Relaxed surfaces of TcW3 (Fm-3m)

Miller indices refer to the conventional cell with roughly a = 6.3 Å. A slab's termination, or an adsorbate's site, needn't be the most stable one. Unless it was free, the lattice is the bulk crystal's, which may come from another functional.

A (110) slab (7 Tc and 21 W atoms), relaxed in r2SCAN:
28
Lattice="4.4441 0 0 0 6.285 0 0 0 28.0724" pbc="T T F"
W 2.222 1.572 7.417
W 0 3.142 7.446
W 2.222 4.713 7.417
Tc 0 0 7.503
W 2.222 0 9.598
W 0 1.582 9.555
Tc 2.222 3.142 9.577
W 0 4.703 9.555
Tc 0 0 11.815
W 2.222 1.575 11.815
W 0 3.142 11.818
W 2.222 4.71 11.815
W 2.222 0 14.036
W 0 1.572 14.036
Tc 2.222 3.142 14.036
W 0 4.713 14.036
Tc 0 0 16.257
W 2.222 1.575 16.258
W 0 3.142 16.254
W 2.222 4.71 16.258
W 2.222 0 18.474
W 0 1.582 18.518
Tc 2.222 3.142 18.495
W 0 4.703 18.518
Tc 0 0 20.569
W 0 3.142 20.626
W 2.222 1.572 20.655
W 2.222 4.713 20.655

A (111) slab (4 Tc and 12 W atoms), relaxed in r2SCAN with the first 6 atoms held:
16
Lattice="4.4441 0 0 -2.2221 3.8487 0 0 0 28.3473" pbc="T T F"
W 2.222 1.283 11.906
W 0 0 12.813
W 0 2.566 13.72
Tc 2.222 1.283 14.627
W 0 0 15.534
W 0 2.566 16.442
Tc 0 0 7.618
W 0 2.566 8.303
W 2.222 1.283 9.163
W 0 0 10.061
Tc 0 2.566 10.977
W 2.222 1.283 17.39
Tc 0 0 18.256
W 0 2.566 19.301
W 2.222 1.283 20.005
W 0 0 20.703

A (331) slab (16 Tc and 48 W atoms), relaxed in r2SCAN:
64
Lattice="4.4441 0 0 0 19.3716 0 0 0 26.275" pbc="T T F"
Tc 0 19.19 7.581
W 2.222 17.775 7.877
W 0 7.985 7.963
W 2.222 6.542 8.196
W 0 16.234 8.208
W 0 4.979 8.526
W 2.222 14.778 8.523
Tc 2.222 3.569 8.91
Tc 0 13.247 8.976
W 0 2.023 9.112
W 2.222 11.748 9.233
W 2.222 0.524 9.495
W 0 10.194 9.535
W 2.222 8.725 9.756
W 0 18.34 9.864
Tc 0 7.126 10.234
Tc 2.222 16.809 10.269
W 2.222 5.638 10.58
W 0 15.295 10.614
W 0 4.079 10.973
W 2.222 13.773 11.009
W 2.222 2.558 11.291
W 0 12.237 11.33
Tc 0 1.037 11.638
Tc 2.222 10.733 11.667
W 0 9.202 12.004
W 2.222 18.886 12.034
W 2.222 7.677 12.378
W 0 17.349 12.442
W 0 6.128 12.785
W 2.222 15.821 12.806
Tc 2.222 4.601 13.13
Tc 0 14.261 13.145
W 0 3.041 13.469
W 2.222 12.734 13.49
W 2.222 1.513 13.833
W 0 11.185 13.897
W 0 19.347 14.241
W 2.222 9.659 14.271
Tc 0 8.129 14.608
Tc 2.222 17.825 14.637
W 2.222 6.625 14.945
W 0 16.304 14.984
W 0 5.089 15.266
W 2.222 14.782 15.302
W 2.222 3.567 15.661
W 0 13.224 15.695
Tc 0 2.052 16.006
Tc 2.222 11.736 16.041
W 2.222 0.522 16.411
W 0 10.137 16.519
W 2.222 8.668 16.74
W 0 18.337 16.78
W 0 7.113 17.042
W 2.222 16.838 17.163
Tc 2.222 5.615 17.299
Tc 0 15.293 17.365
W 2.222 13.882 17.749
W 0 4.084 17.752
W 2.222 2.628 18.067
W 0 12.319 18.079
W 2.222 10.877 18.312
W 0 1.087 18.398
Tc 2.222 19.043 18.694

A (211) slab (8 Tc and 24 W atoms), relaxed in r2SCAN:
32
Lattice="4.4441 0 0 0 10.8859 0 0 0 23.7204" pbc="T T F"
W 0 1.903 7.51
W 0 4.584 7.558
Tc 0 7.309 7.606
W 0 10.109 7.574
W 2.222 0.958 8.605
Tc 2.222 3.717 8.605
W 2.222 6.37 8.574
W 2.222 9.125 8.643
W 0 2.683 9.909
W 0 8.132 9.933
Tc 0 10.855 9.941
W 0 5.419 9.954
W 2.222 1.807 11.192
W 2.222 4.518 11.171
Tc 2.222 7.254 11.158
W 2.222 9.972 11.171
W 0 0.914 12.55
W 0 6.368 12.549
W 0 9.079 12.529
Tc 0 3.632 12.563
Tc 2.222 0.031 13.779
W 2.222 2.754 13.787
W 2.222 5.467 13.767
W 2.222 8.203 13.811
W 0 1.761 15.078
W 0 4.516 15.146
Tc 0 7.168 15.115
W 0 9.927 15.116
W 2.222 0.777 16.146
Tc 2.222 3.577 16.114
W 2.222 6.302 16.163
W 2.222 8.983 16.211

A (221) slab (10 Tc and 30 W atoms), relaxed in r2SCAN:
40
Lattice="4.4441 0 0 0 13.3324 0 0 0 25.2149" pbc="T T F"
W 2.222 4.253 7.645
W 0 2.861 8.046
Tc 2.222 9.461 8.121
W 2.222 1.362 8.537
W 0 8.12 8.547
W 2.222 6.599 8.962
Tc 0 0.001 9.058
W 0 5.209 9.345
W 2.222 11.848 9.416
W 0 10.41 9.928
Tc 2.222 3.67 10.009
W 0 2.248 10.516
W 2.222 8.906 10.477
Tc 0 7.425 11.003
W 2.222 0.748 11.074
W 2.222 5.933 11.519
W 0 12.607 11.531
Tc 2.222 11.112 12.015
W 0 4.46 12.071
W 0 9.634 12.546
W 2.222 2.958 12.669
W 2.222 8.132 13.144
Tc 0 1.48 13.2
W 0 6.659 13.696
W 2.222 13.317 13.684
W 0 11.843 14.141
Tc 2.222 5.166 14.212
W 0 3.686 14.738
W 2.222 10.344 14.699
Tc 0 8.922 15.206
W 2.222 2.182 15.286
W 0 0.744 15.799
W 2.222 7.383 15.87
Tc 2.222 12.591 16.157
W 0 5.993 16.253
W 2.222 4.472 16.668
W 0 11.23 16.678
Tc 0 3.131 17.094
W 2.222 9.73 17.169
W 0 8.339 17.57
